Relaxed structures: Fm-3m Mg2Sn(111) on I4/mmm Ba2ZnN2(101)

6 cells of Mg2Sn(111) on 4 of Ba2ZnN2(101), with [10-1] along [13-1]; the film is strained by −0.7% and −4.0% in the plane and +1.2% along its normal. The learned potential PET-MAD placed the film on the substrate, for up to three pairs of terminations. DFT then relaxed up to 6 Å on each side of the interface, with the rest of the substrate held and the rest of the film rigid, and the same atoms of each slab alone.

The interface (48 Ba, 72 Mg, 48 N, 36 Sn and 24 Zn atoms), relaxed in r2SCAN+rVV10:
228
Lattice="-6.2187 6.7816 0 -10.3644 -6.7816 0 0 0 60.48" pbc="T T F"
Ba -10.363 -4.295 7.468
Ba -12.436 2.487 7.468
Ba -8.29 2.487 7.468
Ba -4.145 2.487 7.468
N -14.509 -2.064 8.63
N -10.363 -2.064 8.63
N -6.218 -2.064 8.63
N -8.29 4.718 8.63
Zn -14.51 -0.264 8.651
Zn -10.364 -0.264 8.651
Zn -6.218 -0.264 8.651
Zn -2.073 -0.264 8.651
N -8.292 -5.219 8.934
N -10.365 1.563 8.934
N -6.219 1.563 8.934
N -2.074 1.563 8.934
Ba -12.438 -2.784 10.156
Ba -8.292 -2.784 10.156
Ba -10.365 3.998 10.156
Ba -6.219 3.998 10.156
Ba -10.365 -5.841 11.302
Ba -12.438 0.941 11.302
Ba -8.292 0.941 11.302
Ba -4.146 0.941 11.302
N -10.369 -3.483 12.233
N -6.224 -3.483 12.233
N -8.297 3.298 12.233
N -4.151 3.298 12.233
Zn -14.51 -1.713 12.678
Zn -10.364 -1.713 12.678
Zn -6.219 -1.713 12.678
Zn -8.292 5.069 12.678
N -14.51 0.024 13.236
N -10.364 0.024 13.236
N -6.219 0.024 13.236
N -2.073 0.024 13.236
Ba -12.437 -4.256 14.039
Ba -8.292 -4.256 14.039
Ba -10.364 2.525 14.039
Ba -6.219 2.525 14.039
Ba -12.437 -0.437 15.265
Ba -8.292 -0.437 15.265
Ba -4.146 -0.437 15.265
Ba -6.219 6.345 15.265
N -10.364 -4.717 16.068
N -12.437 2.065 16.068
N -8.292 2.065 16.068
N -4.146 2.065 16.068
Zn -10.364 -2.98 16.626
Zn -6.219 -2.98 16.626
Zn -8.291 3.802 16.626
Zn -4.146 3.802 16.626
N -14.51 -1.243 17.183
N -10.364 -1.243 17.183
N -6.219 -1.243 17.183
N -2.073 -1.243 17.183
Ba -14.51 1.258 17.986
Ba -10.364 1.258 17.986
Ba -6.219 1.258 17.986
Ba -2.073 1.258 17.986
Ba -12.437 -1.704 19.212
Ba -8.292 -1.704 19.212
Ba -4.146 -1.704 19.212
Ba -6.219 5.078 19.212
N -10.364 -5.984 20.015
N -12.437 0.797 20.015
N -8.292 0.797 20.015
N -4.146 0.797 20.015
Zn -10.364 -4.247 20.573
Zn -12.437 2.534 20.573
Zn -8.292 2.534 20.573
Zn -4.146 2.534 20.573
N -10.364 -2.51 21.131
N -6.219 -2.51 21.131
N -8.292 4.271 21.131
N -4.146 4.271 21.131
Ba -14.51 -0.009 21.934
Ba -10.364 -0.009 21.934
Ba -6.219 -0.009 21.934
Ba -2.073 -0.009 21.934
Ba -12.437 -2.971 23.16
Ba -8.292 -2.971 23.16
Ba -10.364 3.811 23.16
Ba -6.219 3.811 23.16
N -12.437 -0.47 23.963
N -8.292 -0.47 23.963
N -4.146 -0.47 23.963
N -6.219 6.312 23.963
Zn -10.364 -5.514 24.52
Zn -12.437 1.267 24.52
Zn -8.291 1.267 24.52
Zn -4.146 1.267 24.52
N -10.406 -3.774 25.09
N -6.186 -3.776 25.098
N -8.224 2.96 25.228
N -4.222 2.957 25.226
Ba -14.537 -1.255 25.825
Ba -10.397 -1.234 25.828
Ba -2.06 -1.255 25.891
Ba -6.204 -1.226 25.864
Ba -8.304 -4.181 26.982
Ba -6.204 2.499 26.994
Ba -10.397 2.556 26.999
Ba -12.395 -4.285 27.06
N -12.52 -1.8 27.943
N -8.174 -1.722 27.888
N -4.052 -1.797 27.963
N -6.21 4.942 27.958
Zn -12.733 -0.068 28.432
Zn -16.473 -0.091 28.512
Zn -8.535 -0.065 28.525
Zn -3.769 -0.131 28.676
N -12.847 1.693 29.031
N -10.193 -5.076 29.063
N -9.237 1.352 29.439
N -3.353 1.491 29.444
Ba -4.199 4.114 29.722
Ba -10.419 -2.387 29.768
Ba -6.135 -2.299 29.765
Ba -8.214 4.02 29.874
Mg -11.159 1.321 30.1
Mg -8.393 -5.261 30.233
Mg -1.433 1.327 30.391
Mg -4.201 1.175 31.346
Mg -8.64 0.593 31.373
Sn -15.839 -0.159 32.294
Sn -8.154 -2.247 32.404
Mg -13.141 -0.776 32.384
Sn -6.623 2.193 32.429
Sn -12.491 -3.51 32.512
Sn -3.608 -1.288 32.473
Sn -11.207 1.151 32.77
Mg -7.7 -4.813 33.462
Mg -6.13 -0.472 33.463
Mg -1.729 0.608 33.539
Mg -9.16 3.004 33.533
Mg -4.81 4.003 33.504
Mg -10.544 -1.601 33.606
Mg -15.664 -0.082 35.349
Mg -12.557 -3.474 35.421
Mg -8.051 -2.303 35.388
Mg -3.611 -1.208 35.383
Mg -6.671 2.149 35.389
Mg -11.185 1.059 35.555
Sn -10.623 -1.58 36.466
Sn -6.132 -0.449 36.466
Sn -1.641 0.681 36.466
Sn -13.732 1.811 36.466
Sn -9.241 2.941 36.466
Sn -4.75 4.072 36.466
Mg -10.062 -4.216 37.468
Mg -5.571 -3.086 37.468
Mg -13.171 -0.825 37.468
Mg -8.68 0.305 37.468
Mg -4.189 1.435 37.468
Mg -7.298 4.826 37.468
Mg -10.607 -1.581 39.401
Mg -6.116 -0.45 39.401
Mg -1.625 0.68 39.401
Mg -13.717 1.81 39.401
Mg -9.225 2.941 39.401
Mg -4.734 4.071 39.401
Sn -10.047 -4.217 40.403
Sn -5.556 -3.087 40.403
Sn -13.157 -0.826 40.403
Sn -8.665 0.304 40.403
Sn -4.174 1.434 40.403
Sn -7.283 4.825 40.403
Mg -12.596 -3.462 41.406
Mg -8.104 -2.332 41.406
Mg -3.613 -1.202 41.406
Mg -15.705 -0.072 41.406
Mg -11.214 1.059 41.406
Mg -6.722 2.189 41.406
Mg -10.031 -4.218 43.339
Mg -5.54 -3.087 43.339
Mg -13.141 -0.827 43.339
Mg -8.65 0.303 43.339
Mg -4.158 1.434 43.339
Mg -7.268 4.824 43.339
Sn -12.581 -3.463 44.341
Sn -8.09 -2.333 44.341
Sn -3.598 -1.203 44.341
Sn -15.69 -0.073 44.341
Sn -11.199 1.058 44.341
Sn -6.708 2.188 44.341
Mg -10.638 -1.579 45.344
Mg -6.147 -0.448 45.344
Mg -1.655 0.682 45.344
Mg -13.747 1.812 45.344
Mg -9.256 2.943 45.344
Mg -4.765 4.073 45.344
Mg -12.565 -3.464 47.276
Mg -8.074 -2.334 47.276
Mg -3.583 -1.204 47.276
Mg -15.674 -0.073 47.276
Mg -11.183 1.057 47.276
Mg -6.692 2.187 47.276
Sn -10.623 -1.58 48.279
Sn -6.132 -0.449 48.279
Sn -1.641 0.681 48.279
Sn -13.732 1.811 48.279
Sn -9.241 2.941 48.279
Sn -4.75 4.072 48.279
Mg -10.071 -4.215 49.304
Mg -5.58 -3.084 49.304
Mg -13.18 -0.824 49.304
Mg -8.689 0.306 49.304
Mg -4.198 1.437 49.304
Mg -7.307 4.828 49.304
Mg -10.624 -1.579 51.175
Mg -6.133 -0.448 51.175
Mg -1.641 0.682 51.175
Mg -13.733 1.812 51.175
Mg -9.242 2.942 51.175
Mg -4.751 4.073 51.175
Sn -10.056 -4.216 52.276
Sn -5.565 -3.086 52.276
Sn -13.166 -0.825 52.276
Sn -8.674 0.305 52.276
Sn -4.183 1.436 52.276
Sn -7.293 4.826 52.276
Mg -12.612 -3.463 53.009
Mg -8.121 -2.333 53.009
Mg -3.63 -1.202 53.009
Mg -15.721 -0.072 53.009
Mg -11.23 1.058 53.009
Mg -6.739 2.188 53.009

The strained slab of Fm-3m Mg2Sn(111) alone (72 Mg and 36 Sn atoms), relaxed in r2SCAN+rVV10:
108
Lattice="-6.2187 6.7816 0 -10.3644 -6.7816 0 0 0 34.56" pbc="T T F"
Mg -10.021 -4.182 6.639
Mg -5.532 -3.053 6.643
Mg -13.134 -0.792 6.642
Mg -8.641 0.337 6.643
Mg -4.151 1.467 6.64
Mg -7.258 4.862 6.643
Sn -12.578 -3.43 7.374
Sn -8.088 -2.3 7.377
Sn -3.596 -1.169 7.377
Sn -15.687 -0.038 7.376
Sn -11.196 1.091 7.377
Sn -6.706 2.223 7.375
Mg -10.629 -1.548 8.479
Mg -6.138 -0.415 8.477
Mg -1.647 0.718 8.477
Mg -13.739 1.843 8.477
Mg -9.247 2.976 8.477
Mg -4.754 4.106 8.476
Mg -12.564 -3.43 10.347
Mg -8.073 -2.3 10.346
Mg -3.582 -1.17 10.346
Mg -15.674 -0.04 10.346
Mg -11.182 1.091 10.346
Mg -6.691 2.221 10.345
Sn -10.63 -1.544 11.378
Sn -6.139 -0.414 11.378
Sn -1.648 0.716 11.378
Sn -13.74 1.846 11.378
Sn -9.248 2.977 11.378
Sn -4.757 4.107 11.378
Mg -10.069 -4.181 12.38
Mg -5.578 -3.05 12.38
Mg -13.179 -0.79 12.38
Mg -8.687 0.34 12.38
Mg -4.196 1.471 12.38
Mg -7.305 4.862 12.38
Mg -10.614 -1.545 14.313
Mg -6.123 -0.415 14.313
Mg -1.632 0.715 14.313
Mg -13.724 1.846 14.313
Mg -9.232 2.976 14.313
Mg -4.741 4.106 14.313
Sn -10.054 -4.182 15.316
Sn -5.563 -3.051 15.316
Sn -13.164 -0.791 15.316
Sn -8.673 0.339 15.316
Sn -4.181 1.47 15.316
Sn -7.291 4.861 15.316
Mg -12.603 -3.427 16.318
Mg -8.111 -2.297 16.318
Mg -3.62 -1.167 16.318
Mg -15.712 -0.036 16.318
Mg -11.221 1.094 16.318
Mg -6.73 2.224 16.318
Mg -10.039 -4.183 18.251
Mg -5.547 -3.052 18.251
Mg -13.148 -0.792 18.251
Mg -8.657 0.339 18.251
Mg -4.166 1.469 18.251
Mg -7.275 4.86 18.251
Sn -12.588 -3.428 19.253
Sn -8.097 -2.298 19.253
Sn -3.606 -1.168 19.253
Sn -15.697 -0.037 19.253
Sn -11.206 1.093 19.253
Sn -6.715 2.223 19.253
Mg -10.645 -1.543 20.256
Mg -6.154 -0.413 20.256
Mg -1.663 0.717 20.256
Mg -13.754 1.848 20.256
Mg -9.263 2.978 20.256
Mg -4.772 4.108 20.256
Mg -12.572 -3.429 22.189
Mg -8.081 -2.299 22.189
Mg -3.59 -1.168 22.189
Mg -15.682 -0.038 22.189
Mg -11.19 1.092 22.189
Mg -6.699 2.222 22.189
Sn -10.63 -1.544 23.191
Sn -6.139 -0.414 23.191
Sn -1.648 0.716 23.191
Sn -13.74 1.846 23.191
Sn -9.248 2.977 23.191
Sn -4.757 4.107 23.191
Mg -10.078 -4.179 24.217
Mg -5.587 -3.049 24.217
Mg -13.187 -0.789 24.217
Mg -8.696 0.342 24.217
Mg -4.205 1.472 24.217
Mg -7.314 4.863 24.217
Mg -10.631 -1.543 26.088
Mg -6.14 -0.413 26.088
Mg -1.649 0.717 26.088
Mg -13.74 1.847 26.088
Mg -9.249 2.978 26.088
Mg -4.758 4.108 26.088
Sn -10.064 -4.181 27.189
Sn -5.572 -3.05 27.189
Sn -13.173 -0.79 27.189
Sn -8.682 0.34 27.189
Sn -4.19 1.471 27.189
Sn -7.3 4.862 27.189
Mg -12.619 -3.428 27.921
Mg -8.128 -2.297 27.921
Mg -3.637 -1.167 27.921
Mg -15.729 -0.037 27.921
Mg -11.237 1.093 27.921
Mg -6.746 2.224 27.921
